Relaxed point defects in Bi2Ti5O13 (P-1)

Each is one defect in a periodic cell, named by the atoms that it adds and removes. Nearby atoms may have rearranged, and its site needn't be the most stable one. Unless it was free, the lattice is the bulk crystal's, which may come from another functional.

O in place of one Ti atom (Bi12O79Ti29, charge -5, atomic moments summing to 0.9 μB), loosely relaxed in r2SCAN+rVV10:
120
Lattice="-8.499 3.6607 -0.035 5.6368 7.3425 0.0325 1.1205 4.2121 -17.3605" pbc="T T T"
O -3.874 10.725 -16.84
O -3.05 7.047 -16.658
O 3.674 10.72 -16.665
Ti -3.318 8.94 -16.406
Ti 4.262 8.898 -16.385
Ti 3.488 12.704 -16.4
Ti -0.399 9.654 -15.839
Ti -1.274 13.336 -15.839
O 0.368 8.092 -15.567
O -0.557 11.579 -15.603
O 0.903 3.947 -15.226
O -4.654 8.732 -15.174
O 2.123 12.078 -15.055
O 3.054 8.532 -15.026
O -2.929 12.615 -14.956
O -1.211 5.768 -14.893
O -2.119 9.317 -14.909
O 1.409 6.192 -14.618
O -5.73 6.336 -14.32
Ti 1.559 8.015 -14.075
Ti 0.675 11.922 -14.095
Ti -6.068 8.368 -14.039
O 0.536 9.94 -13.942
Bi 4.764 11.118 -13.789
Bi -2.224 7.138 -13.376
Bi -3.182 10.92 -13.408
O 2.325 6.467 -12.887
O -0.151 7.667 -12.784
O -1.184 11.538 -12.804
O 0.922 4.176 -12.646
O -4.777 8.095 -12.517
O 2.348 8.905 -12.391
O 1.476 12.195 -12.355
O -1.479 5.417 -12.101
O -2.339 9.152 -12.08
O 5.085 9.201 -12.011
Bi -0.244 9.689 -11.758
Bi 0.585 6.009 -11.347
Bi -1.402 13.272 -11.333
Ti -4.158 8.662 -10.927
Ti 3.354 8.787 -10.937
Ti -3.218 5.023 -10.844
O -4.257 10.632 -10.763
O -3.229 6.957 -10.661
O 3.227 10.654 -10.503
O 0.348 3.899 -9.902
O -0.599 7.753 -9.927
O -5.662 8.337 -9.907
O -1.59 11.42 -9.939
O -4.654 4.699 -9.763
O 1.974 8.229 -9.794
O -1.854 5.387 -9.192
O -2.926 9.033 -9.217
O 4.627 9.037 -9.136
Ti -2.246 7.29 -8.981
Ti -3.3 10.921 -9.019
Ti -1.345 3.581 -8.921
Ti 1.609 4.32 -8.483
Ti 0.676 8.014 -8.529
Ti -0.332 11.638 -8.482
O -6.311 6.175 -8.228
O 1.197 6.165 -8.184
O 0.324 9.865 -8.204
O -3.556 6.859 -7.657
O 3.955 6.886 -7.61
O -2.591 3.254 -7.535
O -2.018 11.142 -7.457
O -0.069 3.858 -7.395
O -1.042 7.564 -7.419
O -4.971 4.571 -6.775
O 2.642 4.585 -6.791
O 1.682 8.263 -6.766
Ti -5.01 6.516 -6.654
Ti 2.501 6.526 -6.589
Ti 1.54 10.194 -6.565
Bi -1.298 5.776 -6.064
Bi -0.382 2.107 -6.009
Bi -2.286 9.426 -6.043
O -6.829 6.1 -5.405
O 0.729 6.086 -5.365
O -0.248 9.716 -5.377
O -3.288 3.017 -4.958
O 3.369 6.642 -4.973
O -4.139 6.654 -5.042
O -0.67 3.794 -4.587
O -1.596 7.413 -4.565
O -2.548 11.11 -4.606
Bi -6.271 4.524 -3.947
Bi 1.265 4.464 -3.853
Bi 0.329 8.133 -3.901
Ti -2.433 3.255 -3.306
Ti -3.406 6.937 -3.333
Ti 4.136 6.983 -3.286
O -3.522 8.865 -3.169
O 4.04 8.874 -3.231
O -2.589 5.179 -3.139
O 1.116 2.254 -2.6
O 0.18 5.902 -2.494
O -4.931 6.548 -2.483
O -0.764 9.502 -2.482
O -3.898 2.814 -2.332
O 2.652 6.585 -2.326
O -1.147 3.603 -1.811
O -2.167 7.25 -1.774
O -3.064 10.934 -1.834
Ti -2.489 9.142 -1.459
Ti -0.537 1.802 -1.351
Ti -1.502 5.46 -1.448
Ti -5.195 2.556 -0.987
Ti -6.187 6.225 -1.007
Ti 1.403 6.283 -0.901
O -5.44 4.437 -0.8
O 2.052 4.453 -0.706
O 1.028 8.102 -0.658
O -1.943 1.443 -0.283
O 0.751 2.088 -0.12
O -2.693 5.104 -0.016
O -0.282 5.82 -0.023
O -3.656 8.835 -0.037
O -1.274 9.568 -0.001

O in place of one Bi atom (Bi11O79Ti30, charge +1), loosely relaxed in r2SCAN+rVV10:
120
Lattice="-8.499 3.6607 -0.035 5.6368 7.3425 0.0325 1.1205 4.2121 -17.3605" pbc="T T T"
O -2.854 7.083 -16.782
O -3.889 10.727 -16.667
O 3.702 10.763 -16.671
Ti 3.465 12.65 -16.475
Ti 4.408 8.943 -16.37
Ti -3.175 8.961 -16.36
Ti 0.749 6.068 -15.897
Ti -0.297 9.706 -15.882
Ti -1.228 13.392 -15.881
O 1.352 4.294 -15.583
O 0.533 7.969 -15.633
O -0.543 11.603 -15.61
O -4.405 8.488 -15.07
O -1.842 9.002 -14.974
O 2.271 12.401 -14.962
O -2.891 13.113 -14.957
O -0.971 5.792 -14.919
O 3.177 8.777 -14.927
O 1.842 6.351 -14.22
O 0.747 10.016 -14.197
O -0.193 13.625 -14.185
Ti -5.878 8.239 -14.055
Ti 1.691 8.257 -14.085
Ti 0.773 11.95 -14.142
Bi -2.038 7.151 -13.586
Bi 4.46 10.7 -13.51
O 0.788 4.101 -12.787
O -0.083 7.71 -12.753
O -2.366 10.531 -12.777
O -1.248 11.253 -12.7
O -5.06 8.461 -12.421
O 1.337 12.067 -12.36
O 2.286 8.778 -12.338
O -1.606 5.396 -12.093
O -2.332 9.467 -11.979
O 4.958 9.25 -11.93
Bi 0.346 5.773 -11.297
Bi 0.277 9.342 -11.272
Bi -1.544 13.338 -11.241
Ti -3.318 5.055 -10.869
Ti 3.413 8.681 -10.802
O -3.333 7.019 -10.724
Ti -4.372 8.661 -10.749
O -4.455 10.593 -10.581
O 3.062 10.641 -10.521
O 0.254 3.84 -9.961
O -0.669 7.749 -9.972
O 1.754 8.348 -9.873
O -1.706 11.52 -9.904
O -5.805 8.153 -9.84
O -4.741 4.773 -9.748
O -1.89 5.407 -9.315
O -3.008 9.034 -9.22
O 4.477 9.021 -9.15
Ti -2.352 7.257 -8.987
Ti -1.53 3.568 -8.928
Ti -3.32 10.89 -8.911
Ti -0.381 11.64 -8.454
Ti 0.571 7.954 -8.394
Ti 1.48 4.271 -8.324
O 1.181 6.17 -8.228
O 0.215 9.854 -8.226
O -6.448 6.156 -8.123
O -3.639 6.831 -7.691
O -2.747 3.309 -7.608
O 3.912 6.899 -7.548
O -1.11 7.512 -7.458
O -0.205 3.895 -7.43
O -2.069 11.132 -7.417
O 1.61 8.261 -6.768
O -5.04 4.565 -6.738
O 2.568 4.585 -6.747
Ti -5.054 6.5 -6.609
Ti 2.465 6.529 -6.537
Ti 1.459 10.197 -6.523
Bi -0.363 2.028 -5.966
Bi -1.35 5.686 -6.001
Bi -2.311 9.37 -5.982
O -6.845 6.099 -5.352
O 0.693 6.076 -5.368
O -0.26 9.724 -5.347
O -3.245 3.006 -4.997
O -4.167 6.685 -5.016
O 3.327 6.682 -4.938
O -0.655 3.785 -4.578
O -1.602 7.429 -4.577
O -2.553 11.124 -4.59
Bi -6.226 4.436 -3.95
Bi 1.306 4.455 -3.91
Bi 0.333 8.089 -3.866
Ti -2.421 3.29 -3.328
Ti -3.354 6.97 -3.347
Ti 4.157 6.961 -3.276
O -1.549 1.55 -3.192
O -2.539 5.208 -3.168
O -3.47 8.891 -3.19
O 1.193 2.231 -2.498
O 0.226 5.902 -2.492
O -0.735 9.585 -2.505
O -3.896 2.862 -2.384
O -4.839 6.586 -2.375
O 2.695 6.569 -2.309
O -1.158 3.604 -1.781
O -2.064 7.294 -1.83
O -3.059 10.944 -1.791
Ti -0.462 1.834 -1.523
Ti -1.46 5.498 -1.489
Ti -2.388 9.166 -1.498
Ti -5.12 2.62 -0.981
Ti -6.044 6.261 -0.989
Ti 1.457 6.24 -0.922
O -5.398 4.474 -0.718
O 1.166 8.13 -0.654
O 2.141 4.467 -0.642
O -1.629 1.488 -0.006
O 0.759 2.154 -0.042
O -2.647 5.265 -0.028
O -0.218 5.804 -0.026
O -3.566 8.792 -0.024
O -1.173 9.524 -0.025

O in place of one Bi atom (Bi11O79Ti30, charge -1), loosely relaxed in r2SCAN+rVV10:
120
Lattice="-8.499 3.6607 -0.035 5.6368 7.3425 0.0325 1.1205 4.2121 -17.3605" pbc="T T T"
O -2.873 7.064 -16.78
O -3.888 10.715 -16.664
O 3.699 10.756 -16.677
Ti -3.188 8.944 -16.354
Ti 3.437 12.64 -16.415
Ti 4.395 8.937 -16.345
Ti 0.701 6.039 -15.884
Ti -0.29 9.681 -15.886
Ti -1.249 13.369 -15.871
O 1.374 4.281 -15.611
O 0.541 7.943 -15.648
O -0.59 11.571 -15.593
O -4.409 8.48 -15.058
O -1.827 8.924 -15.008
O 2.186 12.338 -14.998
O -2.911 13.139 -14.952
O -1 5.763 -14.922
O 3.169 8.733 -14.944
O 1.825 6.33 -14.219
O 0.762 9.979 -14.218
O -0.224 13.605 -14.161
Ti -5.901 8.219 -14.053
Ti 1.692 8.235 -14.074
Ti 0.711 11.897 -14.103
Bi -2.101 7.234 -13.5
Bi 4.456 10.734 -13.457
O 0.795 4.131 -12.845
O -0.09 7.717 -12.799
O -2.386 10.483 -12.828
O -1.158 11.247 -12.645
O -5.077 8.47 -12.413
O 1.368 12.095 -12.351
O 2.317 8.746 -12.349
O -1.552 5.385 -12.038
O -2.273 9.283 -12.018
O 4.984 9.294 -11.9
Bi 0.451 5.723 -11.36
Bi 0.056 9.366 -11.357
Bi -1.457 13.13 -11.365
Ti -3.29 5.069 -10.841
Ti -4.272 8.727 -10.791
Ti 3.379 8.719 -10.81
O -3.299 7.041 -10.718
O -4.381 10.647 -10.585
O 3.1 10.666 -10.503
O -0.66 7.766 -9.96
O 0.283 3.963 -9.923
O -1.664 11.489 -9.872
O -5.691 8.289 -9.791
O 1.799 8.362 -9.833
O -4.734 4.787 -9.75
O -1.949 5.427 -9.239
O -2.965 9.07 -9.182
O 4.517 9.059 -9.125
Ti -2.341 7.291 -8.968
Ti -1.459 3.605 -8.94
Ti -3.309 10.934 -8.923
Ti 1.531 4.299 -8.4
Ti 0.617 7.981 -8.431
Ti -0.362 11.661 -8.437
O 1.196 6.194 -8.189
O 0.243 9.881 -8.194
O -6.399 6.191 -8.132
O -2.681 3.32 -7.567
O -3.621 6.892 -7.64
O 3.945 6.918 -7.525
O -1.087 7.532 -7.453
O -0.16 3.901 -7.407
O -2.052 11.18 -7.395
O 1.633 8.281 -6.763
O -5.007 4.593 -6.73
O 2.573 4.609 -6.728
Ti -5.061 6.536 -6.608
Ti 2.473 6.542 -6.553
Ti 1.497 10.217 -6.551
Bi -0.371 2.079 -6.004
Bi -1.328 5.726 -6.031
Bi -2.297 9.408 -6.008
O -6.854 6.103 -5.361
O 0.696 6.101 -5.359
O -0.257 9.741 -5.349
O -3.258 3 -4.973
O -4.198 6.692 -4.985
O 3.319 6.686 -4.925
O -0.666 3.796 -4.578
O -1.621 7.434 -4.584
O -2.564 11.116 -4.582
Bi -6.246 4.449 -3.97
Bi 1.289 4.473 -3.929
Bi 0.307 8.108 -3.896
Ti -2.421 3.288 -3.327
Ti -3.357 6.967 -3.341
Ti 4.165 6.965 -3.282
O -1.555 1.548 -3.18
O -2.547 5.204 -3.154
O -3.481 8.886 -3.173
O 1.194 2.229 -2.497
O 0.232 5.894 -2.491
O -0.739 9.59 -2.505
O -3.89 2.86 -2.367
O -4.828 6.579 -2.346
O 2.705 6.565 -2.302
O -1.151 3.605 -1.775
O -2.052 7.295 -1.83
O -3.055 10.942 -1.782
Ti -0.468 1.831 -1.503
Ti -1.457 5.496 -1.486
Ti -2.393 9.163 -1.489
Ti -5.125 2.601 -0.981
Ti -6.054 6.251 -0.979
Ti 1.467 6.247 -0.922
O -5.412 4.46 -0.71
O 1.156 8.121 -0.661
O 2.137 4.458 -0.636
O -1.65 1.479 -0.013
O 0.746 2.142 -0.038
O -2.652 5.261 -0.035
O -0.218 5.798 -0.024
O -3.568 8.775 -0.025
O -1.176 9.497 -0.016

O in place of one Bi atom (Bi11O79Ti30, charge -3), loosely relaxed in r2SCAN+rVV10:
120
Lattice="-8.499 3.6607 -0.035 5.6368 7.3425 0.0325 1.1205 4.2121 -17.3605" pbc="T T T"
O 3.752 10.764 -16.76
O -2.925 7.064 -16.72
O -3.872 10.751 -16.681
Ti 3.436 12.627 -16.427
Ti -3.196 8.967 -16.328
Ti 4.374 8.959 -16.33
Ti 0.683 6.076 -15.89
Ti -0.333 9.715 -15.861
Ti -1.224 13.406 -15.896
O 0.505 7.975 -15.654
O 1.377 4.319 -15.628
O -0.6 11.6 -15.588
O 2.202 12.222 -15.107
O -0.969 5.646 -14.959
O -4.417 8.684 -15.001
O 3.1 8.787 -14.986
O -1.851 8.96 -14.993
O -2.918 13.189 -14.972
O -5.651 6.39 -14.424
O 1.77 6.363 -14.199
Ti -5.923 8.265 -14.065
O 0.715 10.018 -14.134
Ti 0.726 11.953 -14.081
Ti 1.631 8.283 -14.038
Bi -2.197 7.174 -13.499
Bi 4.496 10.77 -13.427
O -0.173 7.751 -12.861
O -1.793 10.798 -12.903
O 0.815 4.11 -12.831
O -0.88 11.925 -12.805
O 1.646 12.302 -12.469
O -5.169 8.32 -12.362
O 2.394 8.561 -12.352
O -1.519 5.507 -11.96
O -2.548 8.655 -11.879
O 5.004 9.312 -11.88
Bi -0.681 9.599 -11.524
Bi 0.46 6.01 -11.377
Bi -1.51 13.374 -11.232
Ti -4.215 8.683 -10.856
Ti -3.283 5.019 -10.815
Ti 3.366 8.69 -10.819
O -4.317 10.601 -10.623
O 3.158 10.622 -10.505
O -3.561 6.867 -10.389
O -1.65 11.36 -9.959
O 0.24 4.14 -9.887
O -0.637 7.538 -9.902
O 0.851 11.885 -9.851
O 1.93 8.26 -9.707
O -5.686 8.381 -9.717
O -2.882 9.034 -9.165
O -2.041 5.342 -9.079
O 4.65 9.047 -9.141
Ti -3.312 10.893 -8.953
Ti -1.418 3.568 -8.923
Ti -2.371 7.223 -8.919
Ti 0.61 7.989 -8.475
Ti -0.358 11.637 -8.484
Ti 1.558 4.345 -8.429
O -6.344 6.17 -8.225
O 0.221 9.831 -8.157
O 1.13 6.175 -8.07
O 3.917 6.884 -7.569
O -3.59 6.93 -7.49
O 2.991 10.516 -7.513
O -0.141 3.818 -7.384
O -1.1 7.564 -7.374
O -2.047 11.183 -7.427
O -4.97 4.573 -6.801
O 2.554 4.578 -6.691
O 1.611 8.253 -6.706
Ti -5.096 6.504 -6.595
Ti 2.457 6.533 -6.558
Ti 1.501 10.178 -6.557
Bi -1.314 5.712 -6.084
Bi -2.285 9.344 -6.08
Bi -0.4 2.021 -6.046
O -6.874 6.04 -5.4
O 0.681 6.079 -5.321
O -0.277 9.737 -5.346
O -3.3 3.024 -4.948
O -4.282 6.629 -4.928
O 3.326 6.692 -4.937
O -0.667 3.743 -4.582
O -1.64 7.419 -4.601
O -2.572 11.08 -4.58
Bi -6.261 4.385 -3.966
Bi 1.284 4.405 -3.931
Bi 0.301 8.073 -3.898
Ti -2.41 3.295 -3.339
Ti -3.364 6.945 -3.349
Ti 4.18 6.958 -3.308
O -1.574 1.542 -3.167
O -2.522 5.209 -3.163
O -3.482 8.87 -3.175
O 1.207 2.243 -2.509
O 0.238 5.882 -2.507
O -0.727 9.599 -2.513
O -3.866 2.912 -2.329
O 2.716 6.545 -2.327
O -4.791 6.583 -2.291
O -1.123 3.618 -1.792
O -2.024 7.294 -1.843
O -3.042 10.945 -1.796
Ti -0.463 1.831 -1.508
Ti -1.438 5.498 -1.468
Ti -2.404 9.149 -1.496
Ti -5.11 2.611 -0.976
Ti 1.477 6.248 -0.952
Ti -6.05 6.263 -0.968
O -5.424 4.465 -0.686
O 1.171 8.131 -0.712
O 2.108 4.459 -0.646
O -1.655 1.545 -0.045
O 0.749 2.147 -0.042
O -2.652 5.267 -0.031
O -0.22 5.829 -0.015
O -3.564 8.783 -0.046
O -1.175 9.499 -0.042

O in place of one Bi atom (Bi11O79Ti30, charge -5), loosely relaxed in r2SCAN+rVV10:
120
Lattice="-8.499 3.6607 -0.035 5.6368 7.3425 0.0325 1.1205 4.2121 -17.3605" pbc="T T T"
O -0.603 5.745 -17.346
O -1.551 9.52 -17.266
O -2.43 12.9 -17.206
O -3.992 10.694 -17.092
O -2.946 7.158 -16.81
O 3.675 10.749 -16.764
Ti 3.292 12.649 -16.428
Ti -3.145 9.287 -16.01
Ti 0.647 6.045 -15.867
Ti -0.235 9.689 -15.829
Ti -3.82 12.171 -15.837
Ti -1.181 13.416 -15.827
O 0.593 7.941 -15.643
O -7.054 8.005 -15.648
O -0.521 11.602 -15.547
O -4.435 8.451 -15.058
O 2.129 12.332 -15.055
O -0.977 5.662 -14.898
O -1.675 8.834 -14.885
O 3.109 8.803 -14.936
O -3.182 10.794 -14.88
O -2.804 13.376 -14.78
O 1.843 6.355 -14.184
O -5.796 6.315 -14.141
O 0.79 9.986 -14.137
Ti 1.651 8.243 -13.976
Ti -5.924 8.257 -14.003
Ti 0.662 11.914 -13.957
Bi -2.12 7.252 -13.401
Bi 4.478 10.939 -13.366
O 0.842 4.21 -12.795
O -0.08 7.74 -12.796
O -0.835 11.507 -12.666
O -5.043 8.421 -12.379
O 1.764 12.169 -12.435
O 2.436 8.558 -12.313
O -2.418 8.997 -11.957
O -1.414 5.496 -11.902
O 5.039 9.304 -11.916
Bi -0.523 9.72 -11.421
Bi -1.418 13.168 -11.399
Bi 0.576 5.986 -11.32
Ti -4.091 8.739 -10.853
Ti -3.202 5.027 -10.782
Ti 3.446 8.714 -10.804
O -3.359 6.937 -10.561
O -4.278 10.632 -10.587
O 3.219 10.629 -10.484
O -1.604 11.331 -9.976
O 0.306 4.131 -9.878
O -0.577 7.551 -9.891
O 0.885 11.969 -9.852
O 1.99 8.281 -9.687
O -5.579 8.362 -9.743
O -2.829 9.049 -9.186
O -2.002 5.346 -9.084
O 4.715 9.054 -9.13
Ti -1.353 3.579 -8.875
Ti -2.316 7.242 -8.904
Ti -3.304 10.904 -8.876
Ti 1.626 4.323 -8.488
Ti 0.665 7.978 -8.484
Ti -0.322 11.647 -8.465
O -6.352 6.154 -8.232
O 0.26 9.834 -8.2
O 1.182 6.16 -8.101
O -3.647 6.925 -7.657
O 3.923 6.867 -7.572
O 3.017 10.499 -7.538
O -0.091 3.828 -7.361
O -1.081 7.55 -7.369
O -2 11.165 -7.423
O -4.917 4.572 -6.849
O 2.59 4.564 -6.724
O 1.654 8.246 -6.724
Ti -5.071 6.508 -6.596
Ti 1.519 10.163 -6.558
Ti 2.437 6.493 -6.533
Bi -1.29 5.769 -5.989
Bi -2.237 9.385 -5.99
Bi -0.318 2.124 -5.938
O -6.762 6.023 -5.364
O 0.728 6.104 -5.302
O -0.224 9.752 -5.342
O -4.05 6.635 -5.085
O -3.245 3.07 -4.995
O 3.385 6.627 -4.964
O -0.666 3.793 -4.512
O -1.613 7.445 -4.528
O -2.569 11.041 -4.511
Bi -6.26 4.392 -3.837
Bi 0.338 8.08 -3.757
Bi 1.253 4.504 -3.675
Ti -3.426 6.942 -3.354
Ti -2.475 3.282 -3.321
Ti 4.123 6.942 -3.292
O 4.003 8.867 -3.15
O -2.636 5.184 -3.095
O -3.596 8.84 -3.09
O -5.034 6.526 -2.658
O 0.969 2.183 -2.638
O 0.041 6.022 -2.537
O -0.855 9.447 -2.476
O -3.956 2.781 -2.434
O 2.572 6.628 -2.413
O -1.233 3.61 -1.751
O -2.248 7.24 -1.749
O 5.318 7.229 -1.682
Ti -0.594 1.789 -1.483
Ti -1.529 5.49 -1.429
Ti -2.483 9.111 -1.408
O -5.689 4.416 -1.174
O 1.793 4.414 -1.204
Ti -6.241 6.267 -1.168
Ti -5.16 2.701 -0.936
Ti 1.496 6.246 -0.849
O 1.07 8.132 -0.666
O 0.668 2.123 -0.096
O -0.239 5.783 -0.011
O -1.216 9.535 0.005

O in place of one Bi atom (Bi11O79Ti30, charge -2, atomic moments summing to 0.9 μB), loosely relaxed in r2SCAN+rVV10:
120
Lattice="-8.499 3.6607 -0.035 5.6368 7.3425 0.0325 1.1205 4.2121 -17.3605" pbc="T T T"
O -2.909 7.069 -16.718
O -3.868 10.757 -16.678
O 3.753 10.772 -16.75
Ti -3.179 8.977 -16.353
Ti 3.468 12.646 -16.438
Ti 4.39 8.965 -16.345
Ti 0.699 6.079 -15.882
Ti -0.314 9.715 -15.875
Ti -1.214 13.412 -15.899
O 1.393 4.32 -15.62
O 0.515 7.972 -15.649
O -0.572 11.607 -15.62
O 2.251 12.239 -15.057
O -0.96 5.686 -14.953
O -4.399 8.666 -15.01
O 3.124 8.793 -14.972
O -1.846 8.999 -14.984
O -2.909 13.186 -14.974
O -5.664 6.371 -14.388
O 1.781 6.365 -14.189
O 0.71 10.015 -14.159
Ti -5.89 8.271 -14.079
Ti 0.762 11.946 -14.112
Ti 1.652 8.286 -14.043
Bi -2.207 7.242 -13.522
Bi 4.471 10.758 -13.449
O -1.115 11.963 -13.02
O 0.803 4.112 -12.804
O -0.169 7.736 -12.843
O -1.82 10.844 -12.848
O -5.147 8.329 -12.373
O 1.501 12.185 -12.411
O 2.37 8.599 -12.349
O -1.562 5.483 -11.998
O -2.505 8.718 -11.877
O 4.968 9.316 -11.877
Bi 0.438 5.921 -11.4
Bi -0.563 9.395 -11.378
Bi -1.578 13.415 -11.22
Ti -4.211 8.689 -10.854
Ti -3.292 5.013 -10.819
Ti 3.335 8.69 -10.803
O -4.345 10.604 -10.612
O 3.142 10.624 -10.492
O -3.535 6.873 -10.435
O 0.263 4.044 -9.935
O -0.665 7.635 -9.937
O -1.64 11.362 -9.947
O -5.699 8.333 -9.757
O 0.895 11.915 -9.755
O 1.879 8.293 -9.719
O -2.92 9.027 -9.155
O -1.968 5.362 -9.136
O 4.625 9.042 -9.135
Ti -3.31 10.899 -8.96
Ti -1.443 3.562 -8.909
Ti -2.398 7.218 -8.91
Ti -0.37 11.627 -8.471
Ti 1.571 4.328 -8.416
Ti 0.613 7.977 -8.434
O -6.368 6.161 -8.21
O 1.141 6.165 -8.111
O 0.195 9.822 -8.135
O -2.676 3.211 -7.555
O 3.913 6.886 -7.572
O -3.605 6.874 -7.518
O -0.145 3.831 -7.398
O -1.101 7.529 -7.398
O -2.067 11.186 -7.412
O -5.004 4.561 -6.754
O 2.564 4.573 -6.715
O 1.616 8.248 -6.718
Ti -5.105 6.485 -6.578
Ti 2.473 6.524 -6.555
Ti 1.482 10.18 -6.536
Bi -1.314 5.702 -6.068
Bi -2.287 9.364 -6.059
Bi -0.382 2.018 -6.036
O -6.87 6.056 -5.388
O 0.692 6.075 -5.334
O -0.273 9.727 -5.338
O -3.291 3.018 -4.949
O -4.267 6.648 -4.937
O 3.342 6.681 -4.941
O -0.666 3.752 -4.584
O -1.635 7.414 -4.601
O -2.566 11.084 -4.588
Bi -6.255 4.385 -3.968
Bi 1.289 4.411 -3.93
Bi 0.302 8.062 -3.895
Ti -2.401 3.296 -3.335
Ti -3.353 6.955 -3.346
Ti 4.184 6.963 -3.302
O -1.559 1.545 -3.173
O -2.524 5.21 -3.156
O -3.472 8.878 -3.173
O 1.216 2.234 -2.506
O 0.24 5.893 -2.509
O -0.718 9.606 -2.512
O -3.856 2.903 -2.328
O -4.789 6.59 -2.301
O 2.714 6.561 -2.328
O -1.114 3.62 -1.793
O -2.017 7.3 -1.841
O -3.041 10.949 -1.795
Ti -0.449 1.835 -1.51
Ti -1.43 5.501 -1.478
Ti -2.391 9.158 -1.5
Ti -5.104 2.615 -0.978
Ti -6.044 6.266 -0.974
Ti 1.482 6.257 -0.946
O -5.405 4.472 -0.689
O 1.171 8.137 -0.691
O 2.123 4.467 -0.647
O -1.644 1.539 -0.04
O 0.759 2.154 -0.042
O -2.648 5.261 -0.036
O -0.207 5.821 -0.02
O -3.554 8.785 -0.045
O -1.17 9.518 -0.04

Ti in place of one O atom (Bi12O77Ti31, charge +2), loosely relaxed in r2SCAN+rVV10:
120
Lattice="-8.499 3.6607 -0.035 5.6368 7.3425 0.0325 1.1205 4.2121 -17.3605" pbc="T T T"
O 0.906 10.054 -17.351
O -2.503 13.092 -17.364
O -0.572 5.651 -17.348
O 1.854 6.356 -17.312
O -0.069 13.743 -17.312
Ti -5.865 8.288 -16.838
O -2.88 7.104 -16.725
O -3.833 10.743 -16.73
O 3.641 10.748 -16.646
Ti 4.309 8.943 -16.355
Ti -3.027 9.007 -16.447
Ti 3.335 12.638 -16.351
Ti -0.233 9.743 -15.881
Ti 0.491 6.136 -15.818
Ti -1.351 13.248 -15.817
O 0.355 7.981 -15.579
O -0.599 11.566 -15.561
O -4.777 8.557 -15.399
O 2.046 12.337 -15.056
O 3.054 8.592 -15.037
O -2.063 9.289 -14.877
O -2.999 13.1 -14.867
O -1.068 5.577 -14.833
O 1.638 6.283 -14.166
O 0.733 9.987 -14.119
O -0.302 13.661 -14.132
Ti 1.611 8.225 -14.012
Ti 0.635 11.933 -13.998
Ti -6.068 8.211 -13.903
Bi -2.133 7.128 -13.305
Bi -3.083 10.793 -13.275
Bi 4.444 10.826 -13.306
O 0.824 4.149 -12.786
O -0.139 7.761 -12.748
O -1.089 11.44 -12.726
O -4.86 8.587 -12.582
O 2.491 8.529 -12.395
O 1.556 12.217 -12.408
O -1.476 5.462 -11.975
O -2.374 9.132 -11.995
O 5.12 9.147 -11.964
Bi -0.345 9.535 -11.361
Bi 0.517 5.925 -11.259
Bi -1.362 13.15 -11.277
Ti -3.277 5.014 -10.781
Ti -4.207 8.684 -10.793
Ti 3.317 8.689 -10.753
O -3.345 6.96 -10.669
O -4.282 10.629 -10.681
O 3.223 10.627 -10.602
O 0.286 4.032 -9.934
O -0.641 7.68 -9.943
O -5.721 8.303 -9.912
O -1.609 11.354 -9.933
O 1.866 8.29 -9.767
O 0.88 11.995 -9.791
O -1.989 5.364 -9.192
O -2.964 9.023 -9.219
O 4.614 9.033 -9.16
Ti -1.385 3.571 -8.948
Ti -2.34 7.235 -8.948
Ti -3.291 10.909 -8.946
Ti 1.556 4.302 -8.43
Ti 0.609 7.973 -8.399
Ti -0.347 11.633 -8.405
O -6.354 6.173 -8.225
O 1.208 6.175 -8.18
O 0.255 9.843 -8.181
O -2.634 3.216 -7.593
O -3.612 6.891 -7.63
O 3.952 6.898 -7.552
O -0.117 3.853 -7.429
O -1.089 7.518 -7.434
O -2.034 11.172 -7.431
O -4.958 4.58 -6.775
O 2.579 4.585 -6.744
O 1.621 8.247 -6.72
Ti -5.055 6.52 -6.61
Ti 2.492 6.521 -6.563
Ti 1.54 10.195 -6.571
Bi -0.362 2.067 -6.035
Bi -1.322 5.729 -6.023
Bi -2.282 9.39 -6.014
O -6.828 6.075 -5.382
O 0.706 6.081 -5.353
O -0.248 9.768 -5.35
O -3.225 2.983 -4.978
O -4.166 6.692 -5.003
O 3.338 6.666 -4.907
O -0.642 3.758 -4.578
O -1.595 7.451 -4.584
O -2.573 11.101 -4.567
Bi 1.32 4.439 -3.958
Bi 0.364 8.128 -3.96
Bi -6.266 4.437 -3.941
Ti -2.378 3.311 -3.37
Ti -3.335 6.954 -3.368
Ti 4.206 6.972 -3.309
O -2.484 5.222 -3.182
O -1.543 1.542 -3.13
O -3.454 8.894 -3.134
O 1.169 2.25 -2.474
O 0.264 5.896 -2.485
O -0.718 9.542 -2.476
O -3.848 2.907 -2.373
O -4.818 6.572 -2.397
O 2.77 6.596 -2.265
O -2.08 7.273 -1.761
O -1.133 3.622 -1.749
O -2.935 10.975 -1.68
Ti -0.539 1.849 -1.493
Ti -1.375 5.512 -1.53
Ti -2.428 9.118 -1.498
Ti -5.068 2.55 -1.053
Ti -6.062 6.321 -1.052
Ti 1.517 6.281 -0.944
O -5.465 4.455 -0.752
O 2.118 4.481 -0.663
O 1.157 8.137 -0.662
O -2.604 5.187 -0.03
